Relaxed structures: Im-3m Li(110) on P-62m Pd2Ge(10-11)

16 cells of Li(110) on 3 of Pd2Ge(10-11), with [3-3-1] along [11-2-3]; the film is strained by +0.9% and −2.1% in the plane and +0.5% along its normal. The learned potential PET-MAD placed the film on the substrate, for up to three pairs of terminations. DFT then relaxed up to 6 Å on each side of the interface, with the rest of the substrate held and the rest of the film rigid, and the same atoms of each slab alone.

The interface (Ge36Li80Pd72), relaxed in r2SCAN+rVV10:
188
Lattice="-3.3341 6.7447 0 -16.6705 -6.7447 0 0 0 35.84" pbc="T T F"
Pd -15.363 -1.737 7
Pd -8.694 -1.737 7
Pd -5.36 5.008 7
Pd -14.178 -4.243 7.375
Ge -16.581 -3.907 7.439
Ge -9.913 -3.907 7.439
Pd -10.844 2.502 7.375
Pd -4.175 2.502 7.375
Ge -6.579 2.837 7.439
Ge -16.615 0.297 7.638
Ge -9.946 0.297 7.638
Ge -3.278 0.297 7.638
Pd -15.971 -6.348 7.963
Pd -12.637 0.397 7.963
Pd -5.968 0.397 7.963
Ge -13.334 -2.146 8.358
Ge -6.665 -2.146 8.358
Ge -3.331 4.599 8.358
Pd -17.615 -1.84 8.549
Pd -10.947 -1.84 8.549
Pd -7.612 4.904 8.549
Pd -11.841 -4.482 8.865
Pd -8.507 2.263 8.865
Pd -1.839 2.263 8.865
Pd -14.913 -0.447 9.388
Pd -8.245 -0.447 9.388
Pd -1.577 -0.447 9.388
Pd -15.372 -3.252 9.696
Pd -8.704 -3.252 9.696
Pd -5.369 3.492 9.696
Pd -17.483 0.915 10.02
Pd -10.815 0.915 10.02
Pd -4.146 0.915 10.02
Ge -16.628 -5.56 10.337
Ge -13.294 1.184 10.337
Ge -6.626 1.184 10.337
Pd -19.283 -1.324 10.819
Ge -16.7 -1.311 10.819
Pd -12.615 -1.324 10.819
Ge -10.032 -1.311 10.819
Pd -5.946 -1.324 10.819
Ge -3.363 -1.311 10.819
Ge -13.331 -3.886 11.275
Ge -9.997 2.858 11.275
Ge -3.329 2.858 11.275
Pd -17.571 -3.563 11.479
Pd -10.902 -3.563 11.479
Pd -7.568 3.181 11.479
Pd -15.372 0.621 12.001
Pd -8.704 0.621 12.001
Pd -2.036 0.621 12.001
Pd -14.886 -2.244 12.288
Pd -8.218 -2.244 12.288
Pd -4.884 4.501 12.288
Pd -15.36 -5.087 12.607
Pd -12.026 1.657 12.607
Pd -5.358 1.657 12.607
Pd -17.555 -0.94 13.123
Pd -10.92 -0.915 13.098
Pd -4.211 -0.936 13.122
Ge -13.346 -0.588 13.321
Ge -6.681 -0.564 13.295
Ge -3.325 6.171 13.308
Pd -9.272 3.568 13.704
Ge -16.674 -3.19 13.78
Ge -10.058 -3.156 13.755
Pd -12.641 -3.147 13.781
Ge -6.615 3.531 13.752
Pd -2.645 3.6 13.819
Ge -9.978 1.084 14.228
Ge -16.651 1.079 14.268
Ge -3.319 1.093 14.271
Pd -14.209 1.374 14.556
Pd -7.562 1.405 14.613
Pd -0.879 1.385 14.589
Pd -15.314 -1.229 14.917
Pd -8.752 -1.163 14.913
Pd -5.265 5.475 14.876
Pd -11.56 2.721 15.124
Pd -14.878 -4.034 15.308
Pd -4.913 2.649 15.379
Pd -5.404 -0.1 15.518
Pd -18.646 -0.058 15.576
Pd -11.92 -0.075 15.627
Pd -7.596 4.147 15.926
Pd -10.925 -2.68 16.053
Pd -17.557 -2.603 16.05
Ge -6.715 -2.269 16.087
Ge -13.349 -2.393 16.358
Ge -3.337 4.38 16.401
Pd -12.535 -4.832 16.905
Ge -3.3 -0.457 16.904
Ge -13.19 1.875 16.853
Pd -2.516 2.039 16.918
Pd -9.378 2.067 16.857
Ge -16.578 -4.71 16.989
Ge -16.629 -0.499 17.028
Ge -6.835 2.076 17.049
Ge -9.911 -0.527 17.146
Pd -0.874 -0.198 17.231
Pd -14.159 -0.285 17.351
Pd -7.497 -0.246 17.39
Pd -8.635 -2.851 17.607
Pd -5.485 4.103 17.815
Pd -15.346 -2.776 17.99
Pd -4.881 1.018 18.094
Li -5.185 -2.092 18.277
Pd -14.986 -5.953 18.423
Li -11.626 -1.934 18.432
Pd -11.544 0.785 18.48
Li -17.797 -2.173 18.713
Li -13.403 -3.969 19.078
Li -3.587 2.844 19.13
Li -8.888 1.188 19.175
Li -1.081 1.573 19.203
Li -13.784 2.173 19.285
Li -3.008 -0.567 19.431
Li -15.98 0.068 19.365
Li -10.637 3.089 19.413
Li -3.556 5.601 19.361
Li -9.079 -1.392 19.529
Li -13.591 -0.928 19.626
Li -6.498 2.742 19.616
Li -6.409 -0.215 19.695
Li -15.616 -4.117 20.485
Li -10.764 0.007 21.18
Li -18.581 -0.131 21.265
Li -4.56 1.146 21.424
Li -4.974 4.217 21.608
Li -7.996 4.782 21.636
Li -10.049 -3.038 21.744
Li -15.841 -1.565 21.705
Li -1.959 3.486 21.71
Li -12.855 -2.354 21.832
Li -13.329 0.802 21.808
Li -16.158 1.551 21.793
Li -1.625 0.445 21.894
Li -7.668 1.811 21.946
Li -7.59 -1.069 21.995
Li -10.496 2.732 21.967
Li -17.084 -5.416 24.205
Li -11.458 -4.152 24.205
Li -14.375 -3.308 24.205
Li -17.293 -2.465 24.205
Li -8.749 -2.044 24.205
Li -11.666 -1.201 24.205
Li -3.123 -0.779 24.205
Li -14.584 -0.358 24.205
Li -6.04 0.064 24.205
Li -17.501 0.485 24.205
Li -8.957 0.907 24.205
Li -11.874 1.75 24.205
Li -3.331 2.172 24.205
Li -6.248 3.015 24.205
Li -9.166 3.858 24.205
Li -3.539 5.122 24.205
Li -15.723 -4.367 26.631
Li -10.097 -3.102 26.631
Li -13.014 -2.259 26.631
Li -15.931 -1.416 26.631
Li -7.388 -0.995 26.631
Li -18.849 -0.573 26.631
Li -10.305 -0.151 26.631
Li -1.761 0.27 26.631
Li -13.222 0.692 26.631
Li -4.679 1.113 26.631
Li -16.14 1.535 26.631
Li -7.596 1.956 26.631
Li -10.513 2.799 26.631
Li -1.97 3.221 26.631
Li -4.887 4.064 26.631
Li -7.804 4.907 26.631
Li -17.085 -5.412 29.003
Li -11.459 -4.148 29.003
Li -14.376 -3.305 29.003
Li -17.293 -2.462 29.003
Li -8.75 -2.04 29.003
Li -11.667 -1.197 29.003
Li -3.123 -0.775 29.003
Li -14.584 -0.354 29.003
Li -6.041 0.068 29.003
Li -17.502 0.489 29.003
Li -8.958 0.911 29.003
Li -11.875 1.754 29.003
Li -3.332 2.175 29.003
Li -6.249 3.018 29.003
Li -9.166 3.862 29.003
Li -3.54 5.126 29.003

The strained slab of Im-3m Li(110) alone (Li80), relaxed in r2SCAN+rVV10:
80
Lattice="-3.3341 6.7447 0 -16.6705 -6.7447 0 0 0 23.04" pbc="T T F"
Li -17.068 -5.412 6.725
Li -11.441 -4.148 6.725
Li -14.359 -3.305 6.725
Li -17.276 -2.462 6.725
Li -8.732 -2.04 6.725
Li -11.65 -1.197 6.725
Li -3.106 -0.775 6.725
Li -14.567 -0.354 6.725
Li -6.023 0.068 6.725
Li -17.484 0.489 6.725
Li -8.941 0.911 6.725
Li -11.858 1.754 6.725
Li -3.314 2.175 6.725
Li -6.232 3.019 6.725
Li -9.149 3.862 6.725
Li -3.523 5.126 6.725
Li -15.707 -4.364 9.096
Li -10.081 -3.1 9.096
Li -12.998 -2.257 9.096
Li -15.915 -1.414 9.096
Li -7.372 -0.992 9.096
Li -18.833 -0.571 9.096
Li -10.289 -0.149 9.096
Li -1.746 0.272 9.096
Li -13.207 0.694 9.096
Li -4.663 1.116 9.096
Li -16.124 1.537 9.096
Li -7.58 1.959 9.096
Li -10.498 2.802 9.096
Li -1.954 3.223 9.096
Li -4.871 4.066 9.096
Li -7.789 4.909 9.096
Li -17.066 -5.418 11.517
Li -11.44 -4.153 11.517
Li -14.357 -3.31 11.517
Li -17.274 -2.467 11.517
Li -8.731 -2.045 11.517
Li -11.648 -1.202 11.517
Li -3.104 -0.781 11.517
Li -14.566 -0.359 11.517
Li -6.022 0.062 11.517
Li -17.483 0.484 11.517
Li -8.939 0.906 11.517
Li -11.857 1.749 11.517
Li -3.313 2.17 11.517
Li -6.23 3.013 11.517
Li -9.148 3.856 11.517
Li -3.521 5.121 11.517
Li -15.705 -4.368 13.942
Li -10.079 -3.104 13.942
Li -12.996 -2.261 13.942
Li -15.913 -1.417 13.942
Li -7.37 -0.996 13.942
Li -18.831 -0.574 13.942
Li -10.287 -0.153 13.942
Li -1.743 0.269 13.942
Li -13.204 0.69 13.942
Li -4.661 1.112 13.942
Li -16.122 1.533 13.942
Li -7.578 1.955 13.942
Li -10.495 2.798 13.942
Li -1.952 3.219 13.942
Li -4.869 4.063 13.942
Li -7.786 4.906 13.942
Li -17.067 -5.414 16.315
Li -11.441 -4.149 16.315
Li -14.358 -3.306 16.315
Li -17.275 -2.463 16.315
Li -8.732 -2.042 16.315
Li -11.649 -1.199 16.315
Li -3.105 -0.777 16.315
Li -14.566 -0.355 16.315
Li -6.023 0.066 16.315
Li -17.484 0.488 16.315
Li -8.94 0.909 16.315
Li -11.857 1.752 16.315
Li -3.314 2.174 16.315
Li -6.231 3.017 16.315
Li -9.148 3.86 16.315
Li -3.522 5.125 16.315

The interface (Ge36Li80Pd72), relaxed in r2SCAN+rVV10:
188
Lattice="-3.3341 6.7447 0 -16.6705 -6.7447 0 0 0 35.84" pbc="T T F"
Pd -14.833 -0.633 6.984
Pd -8.165 -0.633 6.984
Pd -4.831 6.111 6.984
Pd -15.392 -3.517 7.296
Pd -8.724 -3.517 7.296
Pd -5.39 3.228 7.296
Pd -17.53 0.718 7.724
Pd -10.862 0.718 7.724
Pd -4.194 0.718 7.724
Ge -16.621 -5.699 7.816
Ge -13.287 1.045 7.816
Ge -6.618 1.045 7.816
Ge -16.804 -1.565 7.946
Ge -10.136 -1.565 7.946
Ge -6.802 5.179 7.946
Pd -12.613 -1.469 8.288
Pd -5.944 -1.469 8.288
Pd -2.61 5.276 8.288
Ge -13.371 -3.906 8.681
Ge -10.036 2.838 8.681
Ge -3.368 2.838 8.681
Pd -17.618 -3.674 8.938
Pd -10.95 -3.674 8.938
Pd -7.615 3.07 8.938
Pd -15.336 0.584 9.443
Pd -8.668 0.585 9.443
Pd -1.999 0.584 9.443
Pd -14.962 -2.194 9.68
Pd -8.294 -2.194 9.68
Pd -4.96 4.55 9.68
Pd -15.375 -5.064 10.064
Pd -12.041 1.681 10.064
Pd -5.373 1.681 10.064
Pd -17.535 -0.928 10.404
Pd -10.867 -0.928 10.404
Pd -4.199 -0.928 10.404
Ge -13.327 -0.601 10.679
Ge -6.659 -0.601 10.679
Ge -3.325 6.144 10.679
Ge -16.688 -3.12 11.184
Pd -12.653 -3.132 11.167
Ge -10.019 -3.12 11.184
Pd -9.319 3.613 11.167
Ge -6.685 3.624 11.184
Pd -2.651 3.613 11.167
Ge -16.676 1.036 11.657
Ge -10.008 1.036 11.657
Ge -3.339 1.036 11.657
Pd -14.231 1.393 11.886
Pd -7.562 1.393 11.886
Pd -0.894 1.393 11.886
Pd -15.36 -1.201 12.342
Pd -8.692 -1.201 12.342
Pd -5.358 5.544 12.342
Pd -14.886 -4.044 12.661
Pd -11.552 2.7 12.661
Pd -4.884 2.7 12.661
Pd -18.71 -0.16 12.947
Pd -5.377 -0.142 12.914
Pd -11.999 -0.175 13.003
Pd -10.86 -2.757 13.542
Pd -17.567 -2.709 13.484
Pd -7.578 4.049 13.458
Ge -6.676 -2.347 13.571
Ge -3.34 4.381 13.608
Ge -13.306 -2.385 13.658
Pd -12.612 -4.972 14.143
Ge -13.282 1.72 14.146
Ge -16.682 -4.95 14.171
Pd -9.296 1.834 14.217
Ge -6.719 1.844 14.177
Pd -2.619 1.832 14.165
Ge -3.324 -0.693 14.544
Ge -16.616 -0.729 14.61
Ge -9.994 -0.707 14.642
Pd -7.537 -0.392 14.817
Pd -4.224 6.341 14.852
Pd -14.163 -0.452 14.971
Pd -15.312 -3.05 15.243
Pd -8.53 -3.033 15.308
Pd -5.391 3.772 15.301
Pd -4.925 0.869 15.521
Pd -14.889 -5.89 15.59
Pd -11.572 0.901 15.776
Pd -5.417 -2.002 15.967
Pd -18.799 -1.88 15.975
Pd -11.916 -1.835 16.079
Pd -14.183 2.337 16.345
Pd -17.614 -4.369 16.475
Ge -13.34 -4.083 16.543
Ge -3.429 2.649 16.53
Pd -7.437 2.22 16.625
Ge -9.913 2.509 16.618
Pd -2.627 0.154 17.015
Pd -9.164 -0.049 17.137
Ge -16.611 -2.2 17.223
Ge -6.593 -0.097 17.164
Ge -0.06 0.115 17.221
Pd -15.912 0.241 17.159
Ge -9.885 -2.409 17.405
Ge -6.722 4.516 17.408
Ge -13.308 0.308 17.482
Pd -14.199 -1.995 17.654
Pd -7.434 -2.302 17.935
Pd -4.304 4.591 17.872
Pd -15.313 -4.633 18.072
Pd -4.976 1.553 18.244
Li -11.874 -4.243 18.739
Li -18.662 -1.534 18.676
Li -10.686 1.129 18.738
Li -8.669 3.239 18.765
Li -11.831 -1.32 18.889
Pd -12.739 2.41 18.933
Li -2.489 2.38 18.914
Li -5.176 -0.942 19.047
Li -7.544 0.782 19.276
Li -2.609 -0.539 19.389
Li -17.184 0.52 19.39
Li -9.075 -1.449 19.615
Li -14.508 -0.243 19.607
Li -6.087 3.308 19.557
Li -16.812 -5.914 19.693
Li -16.463 -2.811 19.653
Li -13.945 -3.235 19.84
Li -10.661 3.155 20.743
Li -3.956 4.391 20.739
Li -4.508 1.303 21.081
Li -10.231 -3.199 21.284
Li -12.706 0.938 21.273
Li -6.893 -0.86 21.657
Li -15.351 -4.547 21.796
Li -18.186 -3.649 21.796
Li -18.417 -0.684 21.775
Li -9.987 0.106 21.758
Li -15.741 1.581 21.822
Li -7.658 2.118 21.791
Li -7.346 4.969 21.763
Li -12.722 -1.933 21.898
Li -15.645 -1.399 21.979
Li -1.549 0.225 22.019
Li -16.762 -5.372 24.184
Li -11.136 -4.108 24.184
Li -14.053 -3.264 24.184
Li -16.97 -2.421 24.184
Li -8.427 -2 24.184
Li -11.344 -1.157 24.184
Li -2.8 -0.735 24.184
Li -14.261 -0.314 24.184
Li -5.718 0.108 24.184
Li -17.179 0.529 24.184
Li -8.635 0.951 24.184
Li -11.552 1.794 24.184
Li -3.009 2.216 24.184
Li -5.926 3.059 24.184
Li -8.843 3.902 24.184
Li -3.217 5.166 24.184
Li -15.401 -4.323 26.61
Li -9.774 -3.058 26.61
Li -12.692 -2.215 26.61
Li -15.609 -1.372 26.61
Li -7.065 -0.951 26.61
Li -18.526 -0.529 26.61
Li -9.983 -0.107 26.61
Li -1.439 0.314 26.61
Li -12.9 0.736 26.61
Li -4.356 1.157 26.61
Li -15.817 1.579 26.61
Li -7.274 2 26.61
Li -10.191 2.843 26.61
Li -1.648 3.265 26.61
Li -4.565 4.108 26.61
Li -7.482 4.951 26.61
Li -16.763 -5.368 28.982
Li -11.136 -4.104 28.982
Li -14.054 -3.261 28.982
Li -16.971 -2.418 28.982
Li -8.428 -1.996 28.982
Li -11.345 -1.153 28.982
Li -2.801 -0.732 28.982
Li -14.262 -0.31 28.982
Li -5.718 0.112 28.982
Li -17.18 0.533 28.982
Li -8.636 0.955 28.982
Li -11.553 1.798 28.982
Li -3.01 2.219 28.982
Li -5.927 3.062 28.982
Li -8.844 3.905 28.982
Li -3.218 5.17 28.982

The interface (Ge36Li80Pd72), relaxed in r2SCAN+rVV10:
188
Lattice="-3.3341 6.7447 0 -16.6705 -6.7447 0 0 0 35.84" pbc="T T F"
Pd -12.03 -4.549 6.998
Pd -8.696 2.196 6.998
Pd -2.028 2.196 6.998
Pd -14.92 -0.606 7.186
Pd -8.252 -0.605 7.186
Pd -1.583 -0.605 7.186
Pd -15.412 -3.491 7.493
Pd -8.743 -3.491 7.493
Pd -5.409 3.254 7.493
Pd -17.584 0.708 7.867
Pd -10.915 0.708 7.867
Pd -4.247 0.708 7.867
Ge -16.667 -5.657 7.98
Ge -13.333 1.088 7.98
Ge -6.665 1.088 7.98
Ge -16.842 -1.571 8.2
Ge -10.174 -1.571 8.2
Ge -6.84 5.173 8.2
Pd -12.649 -1.474 8.474
Pd -5.981 -1.474 8.474
Pd -2.647 5.271 8.474
Ge -13.402 -3.904 8.93
Ge -10.067 2.84 8.93
Ge -3.399 2.84 8.93
Pd -17.587 -3.646 9.304
Pd -10.919 -3.646 9.304
Pd -7.585 3.099 9.304
Pd -15.391 0.602 9.686
Pd -8.723 0.602 9.686
Pd -2.055 0.602 9.686
Pd -14.967 -2.182 9.917
Pd -8.299 -2.182 9.917
Pd -4.965 4.563 9.917
Pd -15.335 -5.075 10.304
Pd -12.001 1.669 10.304
Pd -5.332 1.669 10.304
Pd -17.555 -0.942 10.652
Pd -10.887 -0.942 10.652
Pd -4.219 -0.942 10.652
Ge -13.336 -0.589 10.888
Ge -6.668 -0.589 10.888
Ge -3.333 6.155 10.888
Ge -16.663 -3.113 11.472
Pd -12.675 -3.108 11.459
Ge -9.995 -3.113 11.472
Pd -9.341 3.637 11.459
Ge -6.66 3.632 11.472
Pd -2.673 3.637 11.459
Ge -16.679 1.024 11.916
Ge -10.01 1.024 11.916
Ge -3.342 1.024 11.916
Pd -14.229 1.377 12.124
Pd -7.56 1.378 12.124
Pd -0.892 1.377 12.124
Pd -15.36 -1.201 12.604
Pd -8.692 -1.201 12.604
Pd -5.358 5.544 12.604
Pd -11.554 2.692 12.915
Pd -4.879 2.682 12.931
Pd -14.92 -4.086 12.959
Pd -18.733 -0.168 13.235
Pd -12.006 -0.157 13.204
Pd -5.352 -0.146 13.235
Pd -17.567 -2.726 13.768
Pd -10.891 -2.735 13.77
Pd -7.548 4.037 13.782
Ge -13.341 -2.409 13.855
Ge -6.665 -2.365 13.857
Ge -3.333 4.377 13.889
Pd -12.648 -4.957 14.412
Ge -13.303 1.782 14.39
Pd -9.324 1.828 14.415
Ge -6.654 1.798 14.428
Ge -16.725 -4.953 14.468
Pd -2.644 1.849 14.524
Ge -16.715 -0.689 14.842
Ge -10.03 -0.69 14.831
Ge -3.361 -0.663 14.881
Pd -14.219 -0.423 14.999
Pd -7.588 -0.382 15.04
Pd -4.241 6.314 15.137
Pd -15.315 -2.984 15.603
Pd -8.591 -3.017 15.567
Pd -5.263 3.687 15.568
Pd -14.978 -5.83 15.975
Pd -11.604 0.889 15.959
Pd -4.954 0.877 16.044
Pd -12.104 -1.927 16.238
Pd -5.538 -1.94 16.237
Pd -18.704 -1.893 16.32
Pd -14.21 2.278 16.64
Pd -7.628 2.297 16.71
Pd -17.488 -4.426 16.837
Ge -13.351 -4.144 16.835
Ge -3.315 2.569 16.949
Ge -10.058 2.538 16.963
Pd -15.928 0.11 17.178
Pd -9.35 -0.053 17.316
Ge -13.448 -0.002 17.347
Ge -6.886 0.013 17.414
Pd -2.552 0.162 17.413
Ge -6.686 4.527 17.449
Ge -3.364 6.708 17.543
Ge -10.036 -2.397 17.607
Ge -16.555 -2.265 17.744
Pd -14.145 -2.162 18.248
Pd -7.608 -2.218 18.193
Pd -4.291 4.508 18.175
Li -15.315 -4.489 18.587
Li -4.808 -0.411 18.577
Li -12.284 2.122 18.577
Li -17.841 -0.247 18.786
Li -6.115 2.373 18.808
Li -1.993 3.805 18.877
Li -12.024 -3.739 19.021
Li -11.71 -0.806 18.956
Li -8.663 3.72 18.962
Li -1.068 1.249 19.429
Li -9.573 1.292 19.363
Li -14.822 0.146 19.486
Li -3.676 1.86 19.474
Li -6.005 5.576 19.723
Li -9.402 -1.773 19.93
Li -7.147 -0.202 19.903
Li -16.363 -2.089 20.524
Li -3.08 5.841 20.785
Li -13.565 -2.346 21.049
Li -11.054 2.966 21.297
Li -16.774 1.18 21.564
Li -5.384 3.744 21.574
Li -5.084 -1.911 21.682
Li -16.278 -4.735 21.812
Li -10.804 -0.087 21.831
Li -13.574 0.68 21.827
Li -5.236 0.893 21.79
Li -8.068 1.903 21.845
Li -2.412 3.186 21.813
Li -10.823 -3.222 21.861
Li -2.392 0.296 22.01
Li -8.024 -1.052 22.226
Li -12.037 -4.223 24.225
Li -14.954 -3.38 24.225
Li -17.872 -2.537 24.225
Li -9.328 -2.116 24.225
Li -12.246 -1.273 24.225
Li -3.702 -0.851 24.225
Li -15.163 -0.429 24.225
Li -6.619 -0.008 24.225
Li -18.08 0.414 24.225
Li -9.537 0.835 24.225
Li -0.993 1.257 24.225
Li -12.454 1.678 24.225
Li -3.91 2.1 24.225
Li -6.828 2.943 24.225
Li -9.745 3.786 24.225
Li -4.119 5.051 24.225
Li -13.385 -5.282 26.65
Li -16.302 -4.439 26.65
Li -10.676 -3.174 26.65
Li -13.593 -2.331 26.65
Li -5.05 -1.909 26.65
Li -16.511 -1.488 26.65
Li -7.967 -1.066 26.65
Li -19.428 -0.645 26.65
Li -10.884 -0.223 26.65
Li -2.341 0.198 26.65
Li -13.802 0.62 26.65
Li -5.258 1.041 26.65
Li -8.175 1.885 26.65
Li -11.093 2.728 26.65
Li -2.549 3.149 26.65
Li -5.466 3.992 26.65
Li -12.038 -4.22 29.022
Li -14.955 -3.377 29.022
Li -17.873 -2.533 29.022
Li -9.329 -2.112 29.022
Li -12.246 -1.269 29.022
Li -3.703 -0.847 29.022
Li -15.164 -0.426 29.022
Li -6.62 -0.004 29.022
Li -18.081 0.417 29.022
Li -9.537 0.839 29.022
Li -0.994 1.26 29.022
Li -12.455 1.682 29.022
Li -3.911 2.104 29.022
Li -6.828 2.947 29.022
Li -9.746 3.79 29.022
Li -4.12 5.054 29.022
